Relaxed point defects in Hf2SbAs (P63/mmc)

Each is one defect in a periodic cell, named by the atoms that it adds and removes. Nearby atoms may have rearranged, and its site needn't be the most stable one. Unless it was free, the lattice is the bulk crystal's, which may come from another functional.

One interstitial O atom (As14Hf28OSb14), relaxed in r2SCAN with the lattice free:
57
Lattice="7.8187 6.7712 0 1.9547 -10.1568 0 0 0 -13.1994" pbc="T T T"
As 3.905 -6.779 -12.51
Hf 7.822 -4.519 -11.785
Hf 1.949 -1.145 -11.785
Hf 5.86 -1.136 -11.813
Hf 7.808 2.255 -11.785
Hf 1.781 -8.01 -11.716
Hf 3.901 -4.324 -11.716
Hf 4.078 2.154 -11.716
Sb 1.914 -5.638 -9.907
Sb 5.889 -5.625 -9.907
Sb 7.74 -2.303 -9.856
Sb 3.908 -2.181 -9.856
Sb 1.957 1.083 -9.907
Sb 5.93 1.076 -9.856
Sb 7.814 4.507 -9.89
Hf 1.965 -7.927 -8.064
Hf 3.88 -4.525 -8.064
Hf 3.915 2.272 -8.064
Hf 7.816 -4.544 -7.988
Hf 1.93 -1.126 -7.988
Hf 5.86 -1.136 -7.968
Hf 7.833 2.262 -7.988
As 3.905 -6.779 -6.632
As 1.96 -3.377 -6.581
As 5.812 -3.418 -6.624
As 9.75 -3.393 -6.581
As 3.906 0.046 -6.624
As 7.86 -0.036 -6.624
As 5.868 3.362 -6.581
Hf 1.96 -5.658 -5.189
Hf 5.848 -5.655 -5.189
Hf 7.741 -2.309 -5.205
Hf 3.903 -2.179 -5.205
Hf 1.952 1.134 -5.189
Hf 5.934 1.08 -5.205
Hf 7.814 4.506 -5.146
Sb 1.841 -7.974 -3.424
Sb 3.901 -4.394 -3.424
Sb 4.017 2.189 -3.424
Sb 7.755 -4.555 -3.268
Sb 1.951 -1.068 -3.268
Sb 5.86 -1.136 -3.291
Sb 7.873 2.215 -3.268
O 3.905 -6.779 -1.873
Hf 2.16 -5.764 -1.432
Hf 5.656 -5.775 -1.432
Hf 3.901 -2.294 -1.422
Hf 7.841 -2.254 -1.422
Hf 5.837 1.139 -1.422
Hf 1.944 1.36 -1.432
Hf 7.814 4.506 -1.443
As 5.88 -3.425 -0.052
As 3.867 -0.01 -0.052
As 7.831 0.026 -0.052
As 1.926 -3.427 -0.043
As 0.037 -0.011 -0.043
As 5.842 3.415 -0.043
